Relaxed structures: GaTaO4

In GaTaO4, one Ga atom in 4 was replaced by Li, Fe or Se. All runs used one cell of 24 atoms, in which the atoms and the lattice relaxed.

Li substituting for Ga in GaTaO4 (P2/c), 1 in 4, spin-polarized, relaxed in r2SCAN:
24
Lattice="-4.5577 0 -5.021 4.5953 0 -4.9742 4.5765 -5.6662 0.0234" pbc="T T T"
Ta 2.321 -3.831 -8.734
Ga 0.038 -0.875 -8.733
O 5.668 -5.063 -7.974
O 1.243 -2.168 -7.901
O -1.072 -0.718 -7.175
O 3.336 -3.407 -7.114
Ta 2.274 -1.8 -6.268
Li 4.6 -4.754 -6.224
O 1.311 -3.511 -5.44
O -3.522 -0.65 -5.441
O 5.864 -3.407 -5.333
O 1.119 -0.718 -5.319
O 8.12 -4.986 -4.568
O -1.196 -2.168 -4.593
O 3.373 -2.191 -4.577
O 3.532 -5.063 -4.473
Ga 0.009 -0.875 -3.761
Ta 2.302 -3.902 -3.736
O 5.638 -4.986 -2.858
O 1.232 -2.191 -2.896
O -1.026 -0.65 -2.079
O 3.294 -3.511 -2.033
Ga 4.581 -4.77 -1.226
Ta 2.331 -1.8 -1.205

Li substituting for Ga in GaTaO4 (P2/c), 1 in 4, spin-polarized, relaxed in PBEsol:
24
Lattice="-4.5524 0 -4.9983 4.6375 0 -4.9948 4.595 -5.6423 0.0017" pbc="T T T"
Ta 2.372 -3.811 -8.743
Ga 0.061 -0.882 -8.731
O 5.729 -5.033 -8.005
O 1.283 -2.162 -7.918
O 3.351 -3.395 -7.121
O -1.032 -0.725 -7.149
Ta 2.335 -1.81 -6.283
Li 4.648 -4.708 -6.244
O 1.321 -3.485 -5.432
O 5.945 -3.395 -5.367
O -3.513 -0.642 -5.421
O 1.138 -0.725 -5.343
O 8.179 -4.978 -4.598
O -1.177 -2.162 -4.574
O 3.393 -2.186 -4.602
O 3.567 -5.033 -4.483
Ga 0.046 -0.882 -3.761
Ta 2.329 -3.852 -3.747
O 5.67 -4.978 -2.892
O 1.265 -2.186 -2.891
O 3.338 -3.485 -2.061
O -1.018 -0.642 -2.076
Ga 4.606 -4.741 -1.247
Ta 2.324 -1.81 -1.21

Fe substituting for Ga in GaTaO4 (P2/c), 1 in 4, spin-polarized, relaxed in r2SCAN:
24
Lattice="-4.5664 0 -4.978 4.6475 0 -4.971 4.607 -5.5872 0.0035" pbc="T T T"
Ta 2.374 -3.798 -8.704
Ga 0.072 -0.909 -8.721
O 5.735 -4.964 -7.877
O 1.31 -2.153 -7.865
O 3.396 -3.418 -7.068
O -0.998 -0.65 -7.087
Fe 4.658 -4.656 -6.215
Ta 2.339 -1.783 -6.219
O 1.301 -3.435 -5.378
O 5.919 -3.418 -5.361
O -3.508 -0.64 -5.384
O 1.099 -0.65 -5.349
O 3.58 -4.964 -4.552
O 8.198 -4.947 -4.574
O -1.209 -2.153 -4.571
O 3.392 -2.16 -4.582
Ta 2.334 -3.791 -3.729
Ga 0.029 -0.909 -3.715
O 5.684 -4.947 -2.877
O 1.276 -2.16 -2.876
O 3.367 -3.435 -2.081
O -1.039 -0.64 -2.082
Ga 4.617 -4.684 -1.24
Ta 2.329 -1.783 -1.239

Fe substituting for Ga in GaTaO4 (P2/c), 1 in 4, spin-polarized, relaxed in PBEsol:
24
Lattice="-4.5671 0 -4.9742 4.647 0 -4.9662 4.6071 -5.5859 0.004" pbc="T T T"
Ta 2.373 -3.79 -8.696
Ga 0.07 -0.908 -8.711
O 5.732 -4.96 -7.864
O 1.31 -2.159 -7.858
O 3.399 -3.418 -7.058
O -0.999 -0.648 -7.077
Fe 4.657 -4.644 -6.209
Ta 2.336 -1.787 -6.211
O 1.301 -3.431 -5.374
O 5.915 -3.418 -5.359
O -3.506 -0.641 -5.377
O 1.099 -0.648 -5.348
O 3.582 -4.96 -4.554
O 8.196 -4.945 -4.569
O -1.21 -2.159 -4.567
O 3.39 -2.164 -4.576
Ta 2.333 -3.786 -3.726
Ga 0.03 -0.908 -3.715
O 5.686 -4.945 -2.874
O 1.277 -2.164 -2.875
O 3.365 -3.431 -2.078
O -1.041 -0.641 -2.082
Ga 4.617 -4.686 -1.239
Ta 2.331 -1.787 -1.24

Se substituting for Ga in GaTaO4 (P2/c), 1 in 4, spin-polarized, relaxed in r2SCAN:
24
Lattice="-4.6954 0.1085 -5.0762 4.6517 0.0247 -4.955 4.7242 -5.7424 0.1348" pbc="T T T"
Ga -0.059 -0.844 -8.85
Ta 2.328 -3.791 -8.721
O 1.173 -2.033 -7.908
O 5.757 -4.923 -7.732
O -1.123 -0.56 -7.255
O 3.244 -3.284 -7.205
Ta 2.232 -1.805 -6.275
Se 4.897 -4.617 -6.206
O -3.62 -0.557 -5.45
O 1.313 -3.516 -5.364
O 5.996 -3.47 -5.358
O 1.114 -0.829 -5.171
O 3.44 -2.246 -4.607
O -1.335 -2.134 -4.64
O 8.309 -5.05 -4.444
O 3.512 -5.151 -4.247
Ta 2.455 -3.742 -3.736
Ga -0.073 -0.921 -3.672
O 5.736 -5.016 -2.778
O 1.269 -2.18 -2.787
O 3.411 -3.471 -2.02
O -1.089 -0.626 -2.014
Ta 2.391 -1.757 -1.227
Ga 4.678 -4.783 -1.144

Se substituting for Ga in GaTaO4 (P2/c), 1 in 4, spin-polarized, relaxed in PBEsol:
24
Lattice="-4.6814 0.1129 -5.0689 4.6434 0.016 -4.9532 4.7211 -5.7347 0.1297" pbc="T T T"
Ga -0.043 -0.83 -8.835
Ta 2.325 -3.773 -8.719
O 1.183 -2.048 -7.904
O 5.746 -4.933 -7.751
O 3.269 -3.295 -7.187
O -1.1 -0.545 -7.214
Ta 2.247 -1.819 -6.27
Se 4.851 -4.667 -6.19
O 1.317 -3.507 -5.36
O -3.604 -0.549 -5.449
O 5.974 -3.459 -5.348
O 1.113 -0.819 -5.189
O 3.431 -2.236 -4.596
O -1.32 -2.127 -4.631
O 8.289 -5.05 -4.447
O 3.541 -5.124 -4.286
Ta 2.445 -3.737 -3.73
Ga -0.056 -0.912 -3.674
O 5.736 -5.018 -2.776
O 1.277 -2.18 -2.797
O 3.405 -3.467 -2.02
O -1.083 -0.619 -2.023
Ta 2.376 -1.775 -1.219
Ga 4.669 -4.778 -1.147
